Relaxed surfaces of Ti6O11 (C2/m)

Miller indices refer to the conventional cell with roughly a = 12.1 Å, b = 3.8 Å, c = 9.0 Å, beta = 115.1°. A slab's termination, or an adsorbate's site, needn't be the most stable one. Unless it was free, the lattice is the bulk crystal's, which may come from another functional.

A (001) slab (22 O and 12 Ti atoms, net moment 0.9 μB), relaxed in r2SCAN with the first 16 atoms held:
34
Lattice="3.7774 0 0 -1.8887 6.1612 0 0 0 30.3604" pbc="T T F"
Ti 1.889 2.292 11.532
O 1.889 0.273 11.638
O 0 1.92 11.907
O 1.889 4.232 12.022
O 1.889 2.223 13.741
O 0 0 14.031
Ti 1.889 4.323 14.003
Ti 0 1.838 14.058
O 0 3.939 14.321
O 0 1.929 16.039
O 1.889 4.241 16.155
O 0 5.888 16.424
Ti 0 3.869 16.53
Ti 0 0.143 16.64
O 0 3.633 18.331
O 0 0.281 18.421
O 1.889 4.187 7.426
O 1.889 0.313 7.545
O 0 1.94 7.632
Ti 1.889 2.401 7.939
Ti 1.889 5.993 7.861
O 1.889 2.499 9.745
O 1.889 5.887 9.654
Ti 1.889 6.022 11.423
Ti 0 3.749 20.123
Ti 0 0.042 20.203
O 1.889 4.179 20.353
O 0 5.825 20.537
O 0 1.952 20.741
Ti 0 5.777 22.529
O 1.889 6.151 22.524
Ti 0 2.078 22.694
O 0 3.972 22.671
O 1.889 1.641 23.136

A (311) slab (110 O and 60 Ti atoms), relaxed in r2SCAN:
170
Lattice="8.3704 0 0 0.6489 20.4933 0 0 0 28.3548" pbc="T T F"
O 5.164 0.699 7.568
O 5.489 10.946 7.568
Ti 7.766 3.651 8.697
Ti 8.09 13.898 8.696
Ti 3.741 0.693 8.822
Ti 4.065 10.94 8.821
Ti 6.382 0.598 8.913
Ti 6.707 10.844 8.913
O 7.833 1.822 9.047
O 8.158 12.069 9.047
O 6.314 4.59 9.138
O 6.639 14.837 9.138
O 3.481 9.302 9.216
O 3.805 19.549 9.216
O 7.029 9.143 9.444
O 7.354 19.39 9.444
O 0.905 4.2 9.522
O 1.229 14.446 9.522
O 2.458 1.87 9.626
O 2.189 6.799 9.607
O 2.782 12.117 9.626
O 2.514 17.045 9.607
O 5.116 7.015 9.705
O 5.441 17.261 9.705
O 3.716 4.288 9.809
O 4.041 14.535 9.809
O 5.126 1.373 10.03
O 5.451 11.619 10.03
Ti 3.477 7.848 10.326
Ti 3.801 18.094 10.327
Ti 2.173 5.182 10.484
Ti 5.219 5.214 10.464
Ti 2.497 15.429 10.484
Ti 5.544 15.461 10.464
Ti 0.836 2.309 10.708
Ti 1.161 12.556 10.708
Ti 6.427 8.029 10.757
Ti 6.751 18.276 10.757
Ti 3.79 2.471 10.971
Ti 4.115 12.717 10.97
O 0.599 0.63 11.63
O 3.645 6.132 11.599
O 6.617 6.161 11.595
O 5.057 8.807 11.578
O 0.924 10.877 11.63
O 3.97 16.378 11.599
O 6.942 16.408 11.594
O 5.382 19.054 11.578
O 5.254 3.682 11.735
O 5.578 13.929 11.735
O 2.263 3.409 11.764
O 2.587 13.655 11.764
O 7.942 8.299 11.945
O 8.266 18.545 11.945
O 8.051 3.242 12.02
O 2.572 8.531 11.962
O 8.375 13.489 12.02
O 2.896 18.778 11.962
O 1.093 5.711 12.058
O 1.418 15.957 12.058
O 3.725 1.142 12.255
O 4.05 11.388 12.255
Ti 0.978 9.47 12.666
Ti 1.302 19.717 12.666
Ti 7.915 6.598 12.882
Ti 8.239 16.845 12.882
Ti 3.988 9.773 12.952
Ti 4.312 20.02 12.952
Ti 6.491 3.588 13.11
Ti 2.622 6.692 13.125
Ti 6.816 13.834 13.11
Ti 2.947 16.938 13.125
Ti 1.147 3.859 13.245
Ti 1.471 14.105 13.245
O 6.331 2.021 13.938
O 1.047 7.533 13.929
O 6.655 12.268 13.937
O 1.372 17.78 13.929
O 7.918 4.821 13.998
O 2.422 10.043 13.982
O 8.243 15.068 13.999
O 2.747 20.29 13.982
O 2.573 4.993 14.116
O 2.897 15.24 14.116
O 3.956 7.367 14.177
O 5.339 9.741 14.238
O 4.281 17.614 14.177
O 5.664 19.988 14.238
O 1.257 2.467 14.417
O 5.49 4.691 14.373
O 6.865 7.202 14.426
O 8.365 9.913 14.356
O 1.581 12.713 14.417
O 5.815 14.938 14.373
O 7.19 17.448 14.426
O 8.689 20.16 14.356
Ti 6.441 0.629 15.11
Ti 6.766 10.876 15.11
Ti 1.097 0.9 15.245
Ti 5.29 8.043 15.23
Ti 1.421 11.147 15.245
Ti 5.614 18.29 15.23
Ti 3.925 4.962 15.403
Ti 4.249 15.208 15.403
Ti 8.368 8.136 15.472
Ti 8.692 18.383 15.472
Ti 6.935 5.264 15.689
Ti 7.259 15.511 15.689
O 3.862 3.346 16.1
O 4.187 13.593 16.1
O 7.908 1.246 16.334
O 6.819 9.024 16.296
O 8.232 11.493 16.334
O 7.144 19.271 16.296
O 5.34 6.203 16.392
O 8.341 6.436 16.41
O 5.665 16.45 16.392
O 8.665 16.682 16.41
O 2.334 0.806 16.619
O 5.325 1.079 16.591
O 2.658 11.052 16.619
O 5.65 11.326 16.591
O 6.988 3.858 16.725
O 7.313 14.104 16.725
O 2.855 5.928 16.777
O 1.295 8.573 16.76
O 4.267 8.603 16.756
O 3.18 16.174 16.777
O 1.619 18.82 16.76
O 4.591 18.85 16.756
Ti 3.797 2.017 17.384
Ti 4.122 12.264 17.384
Ti 6.751 2.179 17.647
Ti 1.486 6.705 17.597
Ti 7.076 12.426 17.647
Ti 1.81 16.952 17.597
Ti 2.693 9.521 17.891
Ti 5.74 9.552 17.871
Ti 3.017 19.767 17.891
Ti 6.064 19.799 17.871
Ti 4.436 6.887 18.028
Ti 4.76 17.134 18.028
O 2.462 3.115 18.325
O 2.786 13.362 18.325
O 3.871 0.2 18.546
O 4.196 10.447 18.546
O 5.13 2.618 18.729
O 2.796 7.72 18.65
O 5.723 7.936 18.748
O 5.455 12.865 18.729
O 3.12 17.967 18.65
O 6.048 18.183 18.748
O 6.683 0.288 18.833
O 7.008 10.535 18.833
O 0.883 5.591 18.911
O 1.207 15.838 18.911
O 4.431 5.432 19.138
O 4.756 15.679 19.138
O 1.598 10.144 19.216
O 1.922 20.391 19.216
O 8.125 2.665 19.307
O 8.45 12.912 19.307
Ti 1.205 3.89 19.442
Ti 1.53 14.137 19.442
Ti 3.847 3.795 19.533
Ti 4.172 14.042 19.533
Ti 8.192 0.837 19.659
Ti 8.517 11.083 19.658
O 2.424 3.789 20.787
O 2.748 14.036 20.787

A (112) slab (88 O and 48 Ti atoms), relaxed in r2SCAN with the first 68 atoms held:
136
Lattice="6.4442 0 0 3.057 24.1303 0 0 0 26.8702" pbc="T T F"
O 0.738 4.344 11.148
O 2.266 16.41 11.148
Ti 2.592 5.092 11.218
Ti 4.121 17.157 11.218
Ti 1.392 10.157 11.314
Ti 2.921 22.222 11.314
O 3.364 10.926 11.413
O 4.893 22.991 11.413
O 1.571 1.496 11.504
O 3.1 13.561 11.504
O 4.522 5.426 11.717
O 4.499 8.23 11.75
O 6.051 17.492 11.717
O 6.027 20.295 11.75
Ti 3.58 2.112 11.766
Ti 5.108 14.177 11.766
O 5.337 2.505 12.135
O 6.866 14.571 12.135
Ti 0.65 2.899 12.503
O 1.26 8.847 12.52
Ti 2.179 14.964 12.503
O 2.788 20.912 12.52
O 7.68 11.65 12.552
O 9.209 23.715 12.552
O 2.659 3.515 12.765
O 4.187 15.58 12.765
O 2.394 6.15 12.857
O 3.923 18.215 12.857
Ti 4.366 6.919 12.956
Ti 5.895 18.984 12.956
O 3.492 0.667 13.121
Ti 3.166 11.984 13.052
O 5.021 12.732 13.121
Ti 4.695 24.049 13.052
O 6.075 6.85 13.749
O 7.603 18.915 13.749
Ti 1.485 7.597 13.819
Ti 3.013 19.663 13.819
Ti 5.201 0.597 13.915
Ti 6.729 12.662 13.915
O 0.729 1.366 14.014
O 2.257 13.431 14.014
O 6.908 4.001 14.105
O 8.437 16.066 14.105
O 3.415 7.932 14.318
O 4.944 19.997 14.318
Ti 2.473 4.617 14.367
O 3.392 10.735 14.351
Ti 4.001 16.683 14.367
O 4.92 22.8 14.351
O 4.23 5.011 14.736
O 5.758 17.076 14.736
Ti 5.987 5.405 15.104
O 6.597 11.352 15.121
Ti 7.516 17.47 15.104
O 8.125 23.417 15.121
O 5.045 2.09 15.153
O 6.573 14.155 15.153
O 1.551 6.021 15.366
O 3.08 18.086 15.366
O 1.287 8.656 15.458
O 2.815 20.721 15.458
Ti 3.259 9.425 15.557
Ti 4.788 21.49 15.557
Ti 0.531 2.425 15.653
O 2.385 3.172 15.722
Ti 2.059 14.49 15.653
O 3.914 15.237 15.722
O 3.715 7.15 7.441
O 5.244 19.215 7.442
O 7.206 7.375 7.659
O 8.735 19.44 7.659
Ti 5.439 6.929 8.133
Ti 6.968 18.994 8.133
Ti 2.32 7.532 8.574
Ti 3.848 19.597 8.574
O 4.398 11.002 8.947
O 5.927 23.067 8.947
O 5.522 5.309 8.985
O 7.051 17.374 8.985
O 5.198 8.161 9.327
O 6.727 20.226 9.327
Ti 6.133 11.724 9.367
Ti 7.662 23.789 9.366
O 1.577 11.964 9.467
O 3.106 24.029 9.467
O 2.369 6.235 9.849
O 2.454 9.044 9.762
O 3.897 18.3 9.849
O 3.982 21.109 9.761
Ti 1.793 0.174 9.993
Ti 3.322 12.239 9.993
O 3.649 1.047 10.132
O 5.178 13.112 10.132
O 3.603 3.626 10.344
Ti 4.319 9.417 10.333
O 5.132 15.691 10.344
Ti 5.848 21.482 10.333
Ti 5.334 4.381 10.505
Ti 6.863 16.446 10.505
O 6.159 10.276 10.614
O 7.687 22.341 10.614
O 4.937 9.306 16.256
O 6.465 21.371 16.256
Ti 4.233 3.135 16.365
Ti 5.761 15.201 16.365
O 5.964 3.891 16.526
Ti 6.776 10.165 16.537
O 7.492 15.956 16.526
Ti 8.305 22.23 16.537
O 5.918 6.47 16.738
O 7.447 18.535 16.738
Ti 1.33 7.343 16.877
Ti 2.858 19.408 16.877
O 0.754 1.281 17.021
O 2.283 13.347 17.021
O 2.198 10.538 17.109
O 3.726 22.603 17.109
O 3.074 7.618 17.404
O 4.603 19.683 17.404
Ti 4.962 7.858 17.504
O 5.897 11.421 17.543
Ti 6.491 19.923 17.504
O 7.426 23.486 17.543
O 4.045 2.207 17.885
O 6.697 8.579 17.923
O 5.573 14.272 17.885
O 8.226 20.645 17.923
Ti 2.331 12.05 18.296
Ti 3.86 24.115 18.296
Ti 4.128 0.587 18.738
Ti 5.656 12.652 18.738
O 2.361 0.142 19.211
O 3.889 12.207 19.211
O 5.852 0.367 19.429
O 7.38 12.432 19.429

A (111) slab (88 O and 48 Ti atoms), relaxed in r2SCAN with the first 66 atoms held:
136
Lattice="6.4442 0 0 -1.1729 19.8144 0 0 0 29.1166" pbc="T T F"
Ti 0.531 0.733 11.596
Ti 3.166 10.64 11.596
Ti 5.987 3.752 11.85
O 3.415 6.397 11.755
Ti 2.179 13.66 11.85
O -0.393 16.305 11.755
O 2.385 1.436 11.86
O 5.021 11.343 11.86
O 1.551 4.278 12.264
O 4.187 14.186 12.264
O 3.392 9.094 12.522
O -0.417 19.001 12.522
Ti 4.094 1.161 12.607
Ti 0.285 11.068 12.607
O 6.066 1.877 12.905
O 2.257 11.784 12.905
O 1.287 6.797 13.044
O 3.923 16.704 13.044
Ti 3.259 7.513 13.342
Ti -0.549 17.42 13.342
O 0.153 9.487 13.427
O 2.788 19.394 13.427
O 5.801 4.395 13.685
O 1.993 14.303 13.685
Ti 1.366 4.921 14.099
O 4.968 7.237 14.09
Ti 4.001 14.828 14.099
O 1.159 17.145 14.09
O 3.937 2.276 14.194
O 0.129 12.183 14.194
Ti 0.378 7.941 14.353
Ti 3.013 17.848 14.353
O 3.123 5.204 14.558
O -0.686 15.111 14.558
Ti 5.868 2.468 14.764
Ti 2.059 12.375 14.764
O 2.308 8.132 14.922
O 4.944 18.039 14.922
O 1.278 3.171 15.027
Ti 4.88 5.487 15.018
O 3.914 13.078 15.027
Ti 1.072 15.394 15.018
O 0.444 6.013 15.431
O 3.08 15.92 15.431
O 6.093 0.921 15.69
O 2.285 10.829 15.69
Ti 2.987 2.896 15.775
Ti 5.622 12.803 15.775
O 4.959 3.612 16.072
O 1.15 13.519 16.072
O 0.18 8.532 16.212
O 2.815 18.439 16.212
Ti 2.152 9.248 16.509
Ti 4.788 19.155 16.509
O 2.854 1.315 16.594
O 5.49 11.222 16.594
O 4.694 6.13 16.853
O 0.886 16.037 16.853
Ti 0.258 6.656 17.267
O 3.861 8.972 17.257
Ti 2.894 16.563 17.267
O 0.052 18.879 17.257
O 2.83 4.011 17.362
O 5.466 13.918 17.362
Ti 5.715 9.675 17.52
Ti 1.906 19.583 17.52
O 1.733 0.613 7.347
Ti 3.501 1.261 7.933
O 5.027 18.47 7.944
O 2.55 9.111 8.046
O 5.37 1.536 8.138
Ti 0.287 18.748 8.364
O -0.386 9.382 8.481
Ti 0.672 1.619 8.7
Ti 4.266 8.797 8.726
O 2.369 19.293 8.665
O 2.5 2.459 8.961
O 4.393 7.007 9.129
O 0.659 17.016 9.111
Ti 1.214 9.252 9.323
Ti 4.011 19.066 9.452
O -0.387 19.779 9.799
O 2.485 4.955 9.883
O 5.257 14.73 9.88
O 3.863 9.701 10.138
O 1.205 7.642 10.155
Ti 0.44 15.687 10.239
Ti 4.209 5.675 10.315
O 3.823 17.522 10.28
O 0.476 2.62 10.497
O 3.195 12.543 10.602
Ti 2.392 3.224 10.766
O 6.051 5.377 10.848
O 2.217 15.263 10.842
O 1.302 10.396 10.899
Ti 4.973 13.118 10.939
O 5.071 0.488 11.016
Ti 1.459 6.142 11.128
Ti 4.154 15.971 11.154
O 4.226 3.508 11.26
O 0.453 13.229 11.398
O 1.984 7.087 17.719
O 4.655 16.807 17.857
Ti 4.727 4.345 17.963
Ti 0.979 14.173 17.988
O 4.983 0.013 18.101
Ti 3.909 7.197 18.177
O 1.135 9.92 18.217
O 0.22 5.053 18.274
O 2.83 14.938 18.268
Ti 0.046 17.091 18.351
O 5.686 7.772 18.515
O 1.961 17.696 18.619
O 5.058 2.794 18.837
Ti 4.673 14.641 18.802
Ti 1.998 4.629 18.877
O 5.018 10.614 18.978
O 1.232 12.673 18.961
O 3.624 5.585 19.236
O -0.047 15.36 19.234
O 2.824 0.536 19.317
Ti 4.87 1.25 19.665
Ti 1.223 11.064 19.794
O 1.778 3.299 20.006
O 4.488 13.308 19.988
O -0.063 17.856 20.155
Ti 4.615 11.518 20.391
Ti 1.765 18.696 20.417
O 0.068 1.023 20.452
O 2.823 10.934 20.636
Ti 2.15 1.567 20.753
O 3.511 18.779 20.979
O -0.113 11.205 21.07
O 3.854 1.845 21.173
Ti -1.064 19.055 21.184
O 0.704 19.703 21.77
